Relaxed structures: ZnGeO3

Films of ZnGeO3 with (001) faces were cut to different thicknesses. Each has the bulk's composition, and bare surfaces. The in-plane lattice was held at the bulk's, and all atoms relaxed.

ZnGeO3 (Pnma), relaxed in r2SCAN+rVV10:
{"group": "Pnma", "cell": {"a": 5.063, "b": 7.293, "c": 4.979}, "sites": [["Ge", "4a", 0, 0, 0], ["O", "4c", 0.058, 0.75, 0.1145], ["O", "8d", 0.1908, 0.561, 0.6848], ["Zn", "4c", 0.0401, 0.25, 0.4948]]}

The (001) surface of ZnGeO3 (Pnma), 5.0 Å film, relaxed in HSE06:
20
Lattice="5.0708 0 0 0 7.3066 0 0 0 17.3413" pbc="T T F"
O 1.522 0.321 6.584
O 1.522 3.333 6.584
O 0.344 5.48 7.033
Zn 2.324 5.48 7.019
Zn 2.565 1.827 7.248
Ge 0.186 3.703 7.65
Ge 0.186 7.257 7.65
O 4.624 1.827 7.86
O 3.505 4.072 8.059
O 3.505 6.887 8.059
O 0.969 4.072 9.283
O 0.969 6.887 9.283
O 2.088 1.827 9.482
Ge 2.721 3.703 9.692
Ge 2.721 7.257 9.692
Zn 0.03 1.827 10.093
O 2.88 5.48 10.308
Zn 4.86 5.48 10.322
O 4.058 0.321 10.757
O 4.058 3.333 10.757

The (001) surface of ZnGeO3 (Pnma), 5.0 Å film, relaxed in PBEsol:
20
Lattice="5.0736 0 0 0 7.3407 0 0 0 17.3413" pbc="T T F"
O 1.54 0.34 6.578
O 1.54 3.33 6.578
O 0.359 5.506 6.982
Zn 2.329 5.506 7.056
Zn 2.563 1.835 7.282
Ge 0.187 3.723 7.631
Ge 0.187 7.288 7.631
O 4.584 1.835 7.85
O 3.503 4.117 8.059
O 3.503 6.894 8.059
O 0.966 4.117 9.282
O 0.966 6.894 9.282
O 2.047 1.835 9.491
Ge 2.724 3.723 9.71
Ge 2.724 7.288 9.71
Zn 0.026 1.835 10.059
Zn 4.866 5.506 10.285
O 2.896 5.506 10.359
O 4.077 0.34 10.763
O 4.077 3.33 10.763

The (001) surface of ZnGeO3 (Pnma), 5.0 Å film, relaxed in r2SCAN:
20
Lattice="5.0726 0 0 0 7.3142 0 0 0 17.3413" pbc="T T F"
O 1.532 0.33 6.586
O 1.532 3.327 6.586
O 0.346 5.486 7.005
Zn 2.328 5.486 7.042
Zn 2.571 1.829 7.265
Ge 0.182 3.709 7.636
Ge 0.182 7.262 7.636
O 4.607 1.829 7.852
O 3.504 4.09 8.068
O 3.504 6.881 8.068
O 0.968 4.09 9.273
O 0.968 6.881 9.273
O 2.071 1.829 9.489
Ge 2.719 3.709 9.705
Ge 2.719 7.262 9.705
Zn 0.035 1.829 10.076
O 2.882 5.486 10.336
Zn 4.864 5.486 10.299
O 4.069 0.33 10.755
O 4.069 3.327 10.755

The (001) surface of ZnGeO3 (Pnma), 7.5 Å film, relaxed in HSE06:
30
Lattice="5.0708 0 0 0 7.3066 0 0 0 19.8458" pbc="T T F"
O 1.556 0.106 6.591
O 1.556 3.547 6.591
O 4.748 5.48 6.734
Zn 2.646 5.48 7.083
Zn 2.43 1.827 7.253
Ge 0.085 3.814 7.534
Ge 0.085 7.146 7.534
O 4.65 1.827 7.642
O 3.485 4.022 8.329
O 3.485 6.938 8.329
O 0.93 4.153 9.118
O 0.93 6.807 9.118
O 2.129 1.827 9.322
Zn 0.118 1.827 9.667
Ge 2.535 0 9.923
Ge 2.535 3.653 9.923
Zn 4.953 5.48 10.179
O 2.942 5.48 10.524
O 4.141 0.499 10.727
O 4.141 3.154 10.727
O 1.586 0.368 11.517
O 1.586 3.285 11.517
O 0.421 5.48 12.204
Ge 4.986 0.161 12.312
Ge 4.986 3.492 12.312
Zn 2.64 5.48 12.593
Zn 2.425 1.827 12.763
O 0.322 1.827 13.112
O 3.515 3.759 13.255
O 3.515 7.2 13.255

The (001) surface of ZnGeO3 (Pnma), 7.5 Å film, relaxed in PBEsol:
30
Lattice="5.0736 0 0 0 7.3407 0 0 0 19.8458" pbc="T T F"
O 1.577 0.117 6.578
O 1.577 3.554 6.578
O 4.75 5.506 6.692
Zn 2.65 5.506 7.096
Zn 2.448 1.835 7.26
Ge 0.091 3.838 7.519
Ge 0.091 7.173 7.519
O 4.613 1.835 7.634
O 3.48 4.057 8.318
O 3.48 6.954 8.318
O 0.923 4.189 9.126
O 0.923 6.822 9.126
O 2.106 1.835 9.307
Zn 0.11 1.835 9.647
Ge 2.537 0 9.923
Ge 2.537 3.67 9.923
Zn 4.964 5.506 10.199
O 2.968 5.506 10.539
O 4.15 0.519 10.72
O 4.15 3.151 10.72
O 1.594 0.386 11.527
O 1.594 3.284 11.527
O 0.461 5.506 12.212
Ge 4.982 0.168 12.327
Ge 4.982 3.503 12.327
Zn 2.626 5.506 12.585
Zn 2.423 1.835 12.75
O 0.323 1.835 13.154
O 3.497 3.787 13.267
O 3.497 7.224 13.267

The (001) surface of ZnGeO3 (Pnma), 7.5 Å film, relaxed in r2SCAN:
30
Lattice="5.0726 0 0 0 7.3142 0 0 0 19.8458" pbc="T T F"
O 1.571 0.113 6.59
O 1.571 3.544 6.59
O 4.758 5.486 6.72
Zn 2.647 5.486 7.098
Zn 2.448 1.829 7.259
Ge 0.09 3.819 7.526
Ge 0.09 7.152 7.526
O 4.637 1.829 7.644
O 3.487 4.036 8.33
O 3.487 6.935 8.33
O 0.929 4.163 9.119
O 0.929 6.808 9.119
O 2.125 1.829 9.315
Zn 0.12 1.829 9.668
Ge 2.536 0 9.923
Ge 2.536 3.657 9.923
Zn 4.953 5.486 10.177
O 2.948 5.486 10.531
O 4.144 0.506 10.727
O 4.144 3.151 10.727
O 1.585 0.379 11.516
O 1.585 3.278 11.516
O 0.436 5.486 12.202
Ge 4.983 0.162 12.32
Ge 4.983 3.495 12.32
Zn 2.624 5.486 12.587
Zn 2.425 1.829 12.748
O 0.315 1.829 13.126
O 3.502 3.77 13.256
O 3.502 7.201 13.256

The (001) surface of ZnGeO3 (Pnma), 10.0 Å film, relaxed in HSE06:
40
Lattice="5.0708 0 0 0 7.3066 0 0 0 22.3503" pbc="T T F"
O 1.637 0.096 6.567
O 1.637 3.557 6.567
O 4.796 5.48 6.717
Zn 2.708 5.48 7.009
Zn 2.538 1.827 7.15
O 4.615 1.827 7.399
Ge 0.13 3.748 7.481
Ge 0.13 7.212 7.481
O 3.553 4.038 8.326
O 3.553 6.921 8.326
O 0.931 4.078 9.095
O 0.931 6.882 9.095
O 2.191 1.827 9.282
Ge 2.576 0.007 9.844
Ge 2.576 3.647 9.844
Zn 4.887 5.48 9.99
Zn 0.31 1.827 10.126
O 2.864 5.48 10.433
O 4.072 0.476 10.868
O 4.072 3.177 10.868
O 1.537 0.476 11.482
O 1.537 3.177 11.482
O 0.328 5.48 11.917
Zn 2.846 1.827 12.225
Zn 2.352 5.48 12.36
Ge 0.041 0.007 12.507
Ge 0.041 3.647 12.507
O 4.726 1.827 13.068
O 3.466 4.078 13.256
O 3.466 6.882 13.256
O 1.017 4.038 14.024
O 1.017 6.921 14.024
Ge 2.666 3.748 14.869
Ge 2.666 7.212 14.869
O 2.08 1.827 14.951
Zn 0.002 1.827 15.2
Zn 0.173 5.48 15.341
O 2.261 5.48 15.633
O 4.172 0.096 15.783
O 4.172 3.557 15.783

The (001) surface of ZnGeO3 (Pnma), 10.0 Å film, relaxed in PBEsol:
40
Lattice="5.0736 0 0 0 7.3407 0 0 0 22.3503" pbc="T T F"
O 1.656 0.108 6.553
O 1.656 3.562 6.553
O 4.801 5.506 6.676
Zn 2.717 5.506 7.026
Zn 2.535 1.835 7.169
O 4.595 1.835 7.431
Ge 0.136 3.769 7.468
Ge 0.136 7.242 7.468
O 3.548 4.08 8.318
O 3.548 6.931 8.318
O 0.922 4.11 9.103
O 0.922 6.901 9.103
O 2.172 1.835 9.262
Ge 2.575 0.007 9.852
Ge 2.575 3.664 9.852
Zn 4.881 5.506 9.98
Zn 0.301 1.835 10.088
O 2.885 5.506 10.451
O 4.087 0.494 10.861
O 4.087 3.176 10.861
O 1.55 0.494 11.489
O 1.55 3.176 11.489
O 0.348 5.506 11.899
Zn 2.837 1.835 12.263
Zn 2.345 5.506 12.37
Ge 0.038 0.007 12.498
Ge 0.038 3.664 12.498
O 4.709 1.835 13.089
O 3.459 4.11 13.248
O 3.459 6.901 13.248
O 1.011 4.08 14.032
O 1.011 6.931 14.032
O 2.058 1.835 14.92
Ge 2.673 3.769 14.882
Ge 2.673 7.242 14.882
Zn 5.072 1.835 15.181
Zn 0.181 5.506 15.325
O 2.264 5.506 15.674
O 4.192 0.108 15.797
O 4.192 3.562 15.797

The (001) surface of ZnGeO3 (Pnma), 10.0 Å film, relaxed in r2SCAN:
40
Lattice="5.0726 0 0 0 7.3142 0 0 0 22.3503" pbc="T T F"
O 1.647 0.105 6.571
O 1.647 3.553 6.571
O 4.805 5.486 6.709
Zn 2.709 5.486 7.034
Zn 2.539 1.829 7.18
O 4.613 1.829 7.447
Ge 0.134 3.756 7.482
Ge 0.134 7.215 7.482
O 3.552 4.056 8.334
O 3.552 6.916 8.334
O 0.93 4.09 9.1
O 0.93 6.881 9.1
O 2.187 1.829 9.278
Ge 2.573 0.006 9.858
Ge 2.573 3.651 9.858
Zn 4.876 5.486 9.98
Zn 0.293 1.829 10.084
O 2.866 5.486 10.449
O 4.082 0.482 10.864
O 4.082 3.175 10.864
O 1.546 0.482 11.487
O 1.546 3.175 11.487
O 0.329 5.486 11.902
Zn 2.829 1.829 12.267
Zn 2.34 5.486 12.37
Ge 0.037 0.006 12.493
Ge 0.037 3.651 12.493
O 4.723 1.829 13.072
O 3.467 4.09 13.25
O 3.467 6.881 13.25
O 1.016 4.056 14.016
O 1.016 6.916 14.016
O 2.077 1.829 14.904
Ge 2.671 3.756 14.868
Ge 2.671 7.215 14.868
Zn 0.002 1.829 15.171
Zn 0.172 5.486 15.316
O 2.269 5.486 15.641
O 4.183 0.105 15.779
O 4.183 3.553 15.779

The (001) surface of ZnGeO3 (Pnma), 10.0 Å film, relaxed in r2SCAN+rVV10:
40
Lattice="5.0627 0 0 0 7.2926 0 0 0 22.3503" pbc="T T F"
O 1.648 0.104 6.583
O 1.648 3.543 6.583
O 4.797 5.469 6.718
Zn 2.696 5.469 7.051
Zn 2.535 1.823 7.202
O 4.614 1.823 7.488
Ge 0.136 3.748 7.494
Ge 0.136 7.191 7.494
O 3.545 4.047 8.346
O 3.545 6.892 8.346
O 0.929 4.08 9.109
O 0.929 6.859 9.109
O 2.184 1.823 9.284
Ge 2.566 0.007 9.871
Ge 2.566 3.639 9.871
Zn 4.857 5.469 9.977
Zn 0.278 1.823 10.052
O 2.856 5.469 10.457
O 4.082 0.48 10.862
O 4.082 3.166 10.862
O 1.55 0.48 11.488
O 1.55 3.166 11.488
O 0.325 5.469 11.893
Zn 2.809 1.823 12.299
Zn 2.325 5.469 12.373
Ge 0.035 0.007 12.479
Ge 0.035 3.639 12.479
O 4.715 1.823 13.066
O 3.46 4.08 13.242
O 3.46 6.859 13.242
O 1.013 4.047 14.004
O 1.013 6.892 14.004
O 2.082 1.823 14.863
Ge 2.667 3.748 14.857
Ge 2.667 7.191 14.857
Zn 0.004 1.823 15.148
Zn 0.164 5.469 15.299
O 2.266 5.469 15.632
O 4.18 0.104 15.767
O 4.18 3.543 15.767
